Relaxed structures: P-4m2 Si3Ge(112) [diamond structure (110)] on Fm-3m KBr(100)

3 cells of Si3Ge(112) on 6 of KBr(100), with [20-1] along [011]; the film is strained by +3.5% and −2.5% in the plane and −0.3% along its normal. The learned potential PET-MAD placed the film on the substrate, for up to three pairs of terminations. DFT then relaxed up to 6 Å on each side of the interface, with the rest of the substrate held and the rest of the film rigid, and the same atoms of each slab alone.

The interface (Br36Ge36H12K36Si108), relaxed in r2SCAN+rVV10:
228
Lattice="9.2563 0 0 0 13.8845 0 0 0 56" pbc="T T F"
K 2.315 2.314 6.805
K 6.943 2.314 6.805
Br 0 4.626 6.788
Br 4.628 4.626 6.788
K 2.315 6.942 6.805
K 6.943 6.942 6.805
Br 0 9.254 6.788
Br 4.628 9.254 6.788
K 2.315 11.57 6.805
K 6.943 11.57 6.805
Br 0 13.882 6.788
Br 4.628 13.882 6.788
K 0.012 0.008 10.059
K 4.64 0.008 10.059
Br 2.309 2.313 10.069
Br 6.938 2.313 10.069
K 0.012 4.636 10.059
K 4.64 4.636 10.059
Br 2.309 6.941 10.069
Br 6.938 6.941 10.069
K 0.012 9.264 10.059
K 4.64 9.264 10.059
Br 2.309 11.569 10.069
Br 6.938 11.569 10.069
Br 0 0 13.339
Br 4.628 0 13.339
K 2.314 2.314 13.339
K 6.942 2.314 13.339
Br 0 4.628 13.339
Br 4.628 4.628 13.339
K 2.314 6.942 13.339
K 6.942 6.942 13.339
Br 0 9.256 13.339
Br 4.628 9.256 13.339
K 2.314 11.57 13.339
K 6.942 11.57 13.339
K 0 0 16.612
K 4.628 0 16.612
Br 2.314 2.314 16.612
Br 6.942 2.314 16.612
K 0 4.628 16.612
K 4.628 4.628 16.612
Br 2.314 6.942 16.612
Br 6.942 6.942 16.612
K 0 9.256 16.612
K 4.628 9.256 16.612
Br 2.314 11.57 16.612
Br 6.942 11.57 16.612
Br 4.636 0.007 19.898
Br 9.239 0.009 19.873
K 2.31 2.311 19.866
K 6.937 2.336 19.927
Br 0.009 4.637 19.905
Br 4.608 4.629 19.923
K 6.93 6.943 19.872
Br 0 9.254 19.926
Br 4.615 9.265 19.888
K 2.305 11.581 19.897
K 6.94 11.563 19.904
K 2.314 6.952 19.955
K 9.232 0.021 23.11
Br 2.298 2.274 23.133
Br 6.895 6.936 23.096
K 4.602 9.303 23.147
K 4.655 0.012 23.154
Br 6.959 2.359 23.249
K 4.6 4.625 23.218
K 0.005 4.676 23.172
K 9.239 9.248 23.217
Br 2.297 11.616 23.169
Br 6.931 11.565 23.204
Br 2.325 6.977 23.349
Ge 2.511 3.422 26.202
Ge 5.579 8.049 26.321
Ge 8.633 12.662 26.309
Si 8.562 5.602 26.613
Si 5.413 0.914 26.712
Si 2.316 10.151 26.7
Si 3.2 1.284 27.116
Si 6.348 5.899 27.142
Si 0.356 3.569 27.2
Si 3.362 8.108 27.186
Si 0.113 10.528 27.163
Si 6.446 12.76 27.197
Si 6.089 2.218 28.532
Si 2.974 11.456 28.534
Si 8.424 2.14 28.628
Si 2.732 4.423 28.569
Ge 5.157 4.434 28.555
Si 2.19 6.732 28.647
Si 9.119 6.815 28.55
Si 5.858 9.063 28.591
Ge 8.256 9.053 28.603
Ge 2.094 13.692 28.573
Si 8.951 13.704 28.581
Si 5.296 11.365 28.654
Si 2.915 1.021 30.536
Ge 5.302 1.019 30.498
Si 5.977 5.644 30.533
Ge 8.364 5.635 30.517
Ge 2.203 10.271 30.507
Si 9.077 10.285 30.545
Si 8.347 12.556 30.548
Si 2.177 3.289 30.556
Si 9.11 3.317 30.563
Si 2.931 7.946 30.551
Si 5.255 7.918 30.555
Si 6.023 12.577 30.559
Ge 8.35 2.132 32.486
Si 5.983 2.19 32.491
Si 2.938 4.45 32.465
Si 5.267 4.467 32.472
Ge 2.179 6.761 32.486
Si 9.069 6.818 32.491
Si 6.024 9.078 32.465
Si 8.353 9.095 32.472
Si 2.898 11.446 32.491
Ge 5.265 11.389 32.486
Si 2.182 13.724 32.472
Si 9.109 13.706 32.465
Si 2.931 0.984 34.398
Si 5.26 1.002 34.404
Ge 2.172 3.295 34.418
Si 9.062 3.352 34.423
Si 6.017 5.612 34.398
Si 8.345 5.63 34.404
Ge 5.258 7.923 34.418
Si 2.891 7.98 34.423
Si 9.102 10.241 34.398
Si 2.175 10.258 34.404
Si 5.976 12.609 34.423
Ge 8.343 12.551 34.418
Si 6.009 2.147 36.33
Si 8.338 2.164 36.337
Ge 5.25 4.457 36.35
Si 2.167 6.792 36.337
Si 9.095 6.775 36.33
Ge 8.336 9.086 36.35
Si 2.924 11.403 36.33
Si 5.253 11.421 36.337
Ge 2.165 13.714 36.35
Si 2.883 4.515 36.355
Si 5.969 9.143 36.355
Si 9.054 13.771 36.355
Si 2.876 1.049 38.288
Ge 5.243 0.992 38.282
Si 2.16 3.327 38.269
Si 9.088 3.309 38.262
Ge 8.329 5.62 38.282
Si 5.962 5.677 38.288
Si 2.917 7.937 38.262
Si 5.246 7.955 38.269
Ge 2.158 10.248 38.282
Si 9.047 10.305 38.288
Si 6.002 12.566 38.262
Si 8.331 12.583 38.269
Si 5.954 2.212 40.22
Ge 8.322 2.154 40.214
Si 2.909 4.472 40.194
Si 5.238 4.489 40.201
Ge 2.151 6.782 40.214
Si 9.04 6.84 40.22
Si 5.995 9.1 40.194
Si 8.324 9.117 40.201
Ge 5.236 11.411 40.214
Si 2.869 11.468 40.22
Si 2.153 13.745 40.201
Si 9.08 13.728 40.194
Si 2.902 1.006 42.126
Si 5.231 1.023 42.133
Ge 2.143 3.317 42.146
Si 5.988 5.634 42.126
Si 8.317 5.652 42.133
Ge 5.229 7.945 42.146
Si 2.146 10.28 42.133
Si 9.073 10.262 42.126
Ge 8.314 12.573 42.146
Si 9.033 3.374 42.152
Si 2.862 8.002 42.152
Si 5.947 12.63 42.152
Si 5.99 2.171 44.047
Si 9.076 6.799 44.047
Si 2.905 11.428 44.047
Si 8.319 2.179 44.058
Si 2.867 4.527 44.083
Ge 5.234 4.475 44.075
Si 2.148 6.807 44.058
Ge 8.319 9.103 44.075
Si 5.952 9.155 44.083
Si 5.233 11.435 44.058
Ge 2.149 13.732 44.075
Si 9.038 13.783 44.083
Ge 5.238 1.011 46.003
Si 2.871 1.06 46.01
Si 2.144 3.329 45.978
Si 9.073 3.333 45.974
Ge 8.323 5.639 46.003
Si 5.957 5.688 46.01
Si 2.902 7.961 45.974
Si 5.229 7.957 45.978
Ge 2.152 10.267 46.003
Si 9.042 10.316 46.01
Si 5.987 12.589 45.974
Si 8.315 12.585 45.978
Ge 8.323 2.14 47.894
Si 5.968 2.249 47.909
Si 2.886 4.495 47.878
Si 5.215 4.479 47.882
Ge 2.152 6.768 47.894
Si 9.053 6.877 47.909
Si 5.971 9.123 47.878
Si 8.301 9.107 47.882
Ge 5.238 11.396 47.894
Si 2.882 11.506 47.909
Si 2.13 13.735 47.882
Si 9.057 13.751 47.878
H 2.632 0.516 49.123
H 5.42 1.582 49.128
H 8.905 2.817 49.148
H 2.351 3.836 49.108
H 5.718 5.144 49.123
H 8.505 6.211 49.128
H 2.734 7.445 49.148
H 5.437 8.464 49.108
H 8.803 9.772 49.123
H 2.334 10.839 49.128
H 5.819 12.073 49.148
H 8.522 13.093 49.108

The strained slab of P-4m2 Si3Ge(112) [diamond structure (110)] alone (Ge36H12Si108), relaxed in r2SCAN+rVV10:
156
Lattice="9.2563 0 0 0 13.8845 0 0 0 36" pbc="T T F"
Ge 2.493 3.444 6.63
Ge 5.579 8.072 6.631
Ge 8.664 12.7 6.631
Si 5.483 0.984 6.915
Si 8.569 5.612 6.916
Si 2.398 10.241 6.916
Si 3.285 1.31 7.483
Si 0.29 3.557 7.51
Si 6.37 5.939 7.483
Si 3.376 8.186 7.51
Si 0.2 10.567 7.484
Si 6.461 12.814 7.51
Si 6.075 2.195 8.851
Ge 5.231 4.443 8.894
Si 2.834 4.467 8.888
Si 9.161 6.824 8.851
Si 5.92 9.095 8.888
Ge 8.316 9.071 8.894
Si 2.99 11.452 8.851
Ge 2.145 13.7 8.893
Si 9.005 13.723 8.888
Si 8.405 2.133 8.95
Si 2.234 6.761 8.95
Si 5.319 11.389 8.95
Ge 5.323 1.027 10.827
Ge 8.409 5.655 10.827
Ge 2.238 10.283 10.828
Si 2.944 1.044 10.852
Si 2.217 3.317 10.852
Si 9.147 3.337 10.86
Si 6.03 5.672 10.852
Si 5.303 7.945 10.852
Si 2.976 7.965 10.86
Si 9.116 10.3 10.852
Si 6.061 12.593 10.86
Si 8.387 12.573 10.852
Si 6.022 2.21 12.799
Ge 8.389 2.153 12.794
Si 2.977 4.47 12.774
Si 5.306 4.488 12.781
Ge 2.218 6.781 12.794
Si 9.108 6.838 12.799
Si 6.063 9.098 12.774
Si 8.392 9.116 12.781
Ge 5.304 11.409 12.794
Si 2.937 11.466 12.799
Si 2.221 13.744 12.781
Si 9.148 13.727 12.774
Si 2.97 1.004 14.706
Si 5.299 1.022 14.713
Ge 2.211 3.315 14.726
Si 9.101 3.372 14.732
Si 6.056 5.633 14.706
Si 8.384 5.65 14.713
Ge 5.297 7.943 14.726
Si 2.93 8.001 14.732
Si 2.214 10.278 14.713
Si 9.141 10.261 14.706
Si 6.015 12.629 14.732
Ge 8.382 12.571 14.726
Si 6.048 2.167 16.638
Si 8.377 2.184 16.645
Si 2.206 6.812 16.645
Si 9.134 6.795 16.638
Si 2.963 11.423 16.638
Si 5.292 11.441 16.645
Si 2.922 4.535 16.664
Ge 5.289 4.478 16.658
Ge 8.375 9.106 16.658
Si 6.008 9.163 16.664
Ge 2.204 13.734 16.658
Si 9.093 13.791 16.664
Ge 5.282 1.012 18.59
Si 2.915 1.069 18.596
Si 2.199 3.347 18.577
Si 9.127 3.329 18.57
Ge 8.368 5.64 18.59
Si 6.001 5.697 18.596
Si 2.956 7.958 18.57
Si 5.285 7.975 18.577
Ge 2.197 10.268 18.59
Si 9.086 10.325 18.596
Si 6.041 12.586 18.57
Si 8.37 12.603 18.577
Si 5.993 2.232 20.528
Ge 8.361 2.174 20.522
Si 2.949 4.492 20.503
Si 5.277 4.509 20.509
Ge 2.19 6.803 20.522
Si 9.079 6.86 20.528
Si 6.034 9.12 20.503
Si 8.363 9.137 20.509
Ge 5.275 11.431 20.522
Si 2.908 11.488 20.528
Si 9.119 13.748 20.503
Si 2.192 13.766 20.509
Si 2.941 1.026 22.435
Si 5.27 1.043 22.441
Si 6.027 5.654 22.435
Si 8.356 5.672 22.441
Si 2.185 10.3 22.441
Si 9.112 10.282 22.435
Ge 2.182 3.337 22.455
Si 9.072 3.394 22.46
Si 2.901 8.022 22.46
Ge 5.268 7.965 22.455
Ge 8.353 12.593 22.455
Si 5.986 12.65 22.46
Si 6.029 2.191 24.355
Si 8.358 2.199 24.366
Si 2.906 4.547 24.391
Ge 5.273 4.495 24.384
Si 2.187 6.827 24.366
Si 9.115 6.82 24.355
Ge 8.358 9.123 24.384
Si 5.991 9.175 24.391
Si 2.944 11.448 24.355
Si 5.272 11.455 24.366
Ge 2.188 13.752 24.384
Si 9.077 13.803 24.391
Ge 5.277 1.031 26.312
Si 2.91 1.08 26.319
Si 2.183 3.349 26.287
Si 9.112 3.353 26.283
Si 5.996 5.708 26.319
Ge 8.362 5.659 26.312
Si 2.941 7.981 26.283
Si 5.268 7.977 26.287
Ge 2.191 10.287 26.312
Si 9.081 10.336 26.319
Si 6.026 12.61 26.283
Si 8.354 12.606 26.287
Ge 8.362 2.16 28.203
Si 6.007 2.269 28.217
Si 2.925 4.515 28.186
Si 5.254 4.499 28.19
Ge 2.191 6.788 28.203
Si 9.092 6.897 28.217
Si 6.01 9.143 28.186
Si 8.34 9.127 28.19
Ge 5.277 11.416 28.203
Si 2.921 11.526 28.217
Si 2.169 13.755 28.19
Si 9.096 13.772 28.186
H 2.671 0.536 29.431
H 5.459 1.603 29.437
H 2.39 3.856 29.416
H 5.757 5.164 29.431
H 8.544 6.231 29.437
H 5.476 8.485 29.416
H 8.842 9.792 29.431
H 2.373 10.859 29.437
H 8.561 13.113 29.416
H 8.944 2.837 29.456
H 2.773 7.465 29.456
H 5.858 12.093 29.456
